Relaxed crystal structures

Ca3InTe4 (Pm-3m), relaxed in r2SCAN:
{"group": "Pm-3m", "cell": {"a": 6.36}, "sites": [["In", "1a", 0, 0, 0], ["Ca", "3c", 0, 0.5, 0.5], ["Te", "1b", 0.5, 0.5, 0.5], ["Te", "3d", 0.5, 0, 0]]}

Ca3InTe4 (Pm-3m), relaxed in PBEsol:
{"group": "Pm-3m", "cell": {"a": 6.275}, "sites": [["In", "1a", 0, 0, 0], ["Ca", "3c", 0, 0.5, 0.5], ["Te", "1b", 0.5, 0.5, 0.5], ["Te", "3d", 0.5, 0, 0]]}

Ca3InTe4 (P4/nmm), relaxed in r2SCAN:
{"group": "P4/nmm", "origin": 2, "cell": {"a": 4.461, "c": 25.796}, "sites": [["In", "2c", 0.25, 0.25, 0.064], ["Te", "2c", 0.25, 0.25, 0.1889], ["Ca", "2c", 0.25, 0.25, 0.3138], ["Te", "2c", 0.25, 0.25, 0.4379], ["Ca", "2c", 0.25, 0.25, 0.562], ["Te", "2c", 0.25, 0.25, 0.6862], ["Ca", "2c", 0.25, 0.25, 0.8101], ["Te", "2c", 0.25, 0.25, 0.9364]]}

Ca4In2Te5 (P-3m1), relaxed in r2SCAN:
{"group": "P-3m1", "cell": {"a": 4.49, "c": 21.079}, "sites": [["Te", "1a", 0, 0, 0], ["Ca", "2d", "1/3", "2/3", 0.0877], ["Te", "2d", "2/3", "1/3", 0.1754], ["Ca", "2c", 0, 0, 0.263], ["Te", "2d", "1/3", "2/3", 0.3519], ["In", "2d", "2/3", "1/3", 0.4391]]}

Ca5In2Te6 (R-3m), relaxed in r2SCAN:
{"group": "R-3m", "cell": {"a": 4.494, "c": 74.29}, "sites": [["Ca", "3a", 0, 0, 0], ["Te", "6c", 0, 0, 0.3582], ["Ca", "6c", 0, 0, 0.7164], ["Te", "6c", 0, 0, 0.0746], ["Ca", "6c", 0, 0, 0.4328], ["Te", "6c", 0, 0, 0.7913], ["In", "6c", 0, 0, 0.1494]]}

Tl2Ca4Te5 (P-3m1), relaxed in r2SCAN:
{"group": "P-3m1", "cell": {"a": 4.527, "c": 21.233}, "sites": [["Te", "1a", 0, 0, 0], ["Ca", "2d", "1/3", "2/3", 0.0865], ["Te", "2d", "2/3", "1/3", 0.1731], ["Ca", "2c", 0, 0, 0.2596], ["Te", "2d", "1/3", "2/3", 0.346], ["Tl", "2d", "2/3", "1/3", 0.434]]}

Ca5In2O6 (R-3m), relaxed in r2SCAN:
{"group": "R-3m", "cell": {"a": 3.379, "c": 60.729}, "sites": [["Ca", "3a", 0, 0, 0], ["O", "6c", 0, 0, 0.3562], ["Ca", "6c", 0, 0, 0.7123], ["O", "6c", 0, 0, 0.0685], ["Ca", "6c", 0, 0, 0.4247], ["O", "6c", 0, 0, 0.78], ["In", "6c", 0, 0, 0.1388]]}

Ca5In2Te6 (R-3m), relaxed in r2SCAN:
{"group": "R-3m", "cell": {"a": 4.528, "c": 71.452}, "sites": [["Ca", "3a", 0, 0, 0], ["Te", "6c", 0, 0, 0.6924], ["Ca", "6c", 0, 0, 0.3847], ["Te", "6c", 0, 0, 0.0771], ["Ca", "6c", 0, 0, 0.7694], ["Te", "6c", 0, 0, 0.4621], ["In", "6c", 0, 0, 0.1534]]}

TlCa3InTe4 (P-3m1), relaxed in r2SCAN:
{"group": "P-3m1", "cell": {"a": 4.544, "c": 33.57}, "sites": [["In", "2d", "1/3", "2/3", 0.0281], ["Te", "2c", 0, 0, 0.0805], ["Ca", "2d", "2/3", "1/3", 0.1355], ["Te", "2d", "1/3", "2/3", 0.19], ["Ca", "2c", 0, 0, 0.2445], ["Te", "2d", "2/3", "1/3", 0.2991], ["Ca", "2d", "1/3", "2/3", 0.3536], ["Te", "2c", 0, 0, 0.408], ["Tl", "2d", "2/3", "1/3", 0.4628]]}

TlCa3InTe4 (P3m1), relaxed in r2SCAN:
{"group": "P3m1", "cell": {"a": 4.55, "c": 16.775}, "sites": [["In", "1b", "1/3", "2/3", 0.06], ["Te", "1a", 0, 0, 0.1638], ["Ca", "1c", "2/3", "1/3", 0.276], ["Te", "1b", "1/3", "2/3", 0.3829], ["Ca", "1a", 0, 0, 0.4939], ["Te", "1c", "2/3", "1/3", 0.601], ["Ca", "1b", "1/3", "2/3", 0.712], ["Te", "1a", 0, 0, 0.8188], ["Tl", "1c", "2/3", "1/3", 0.9292]]}

TlCa3InTe4 (P4/nmm), relaxed in r2SCAN:
{"group": "P4/nmm", "origin": 2, "cell": {"a": 4.53, "c": 28.403}, "sites": [["In", "2a", 0.75, 0.25, 0], ["Tl", "2c", 0.25, 0.25, 0.1084], ["Te", "2c", 0.25, 0.25, 0.2205], ["Ca", "2c", 0.25, 0.25, 0.3325], ["Te", "2c", 0.25, 0.25, 0.4442], ["Ca", "2c", 0.25, 0.25, 0.5565], ["Te", "2c", 0.25, 0.25, 0.6688], ["Ca", "2c", 0.25, 0.25, 0.7823], ["Te", "2c", 0.25, 0.25, 0.8997]]}
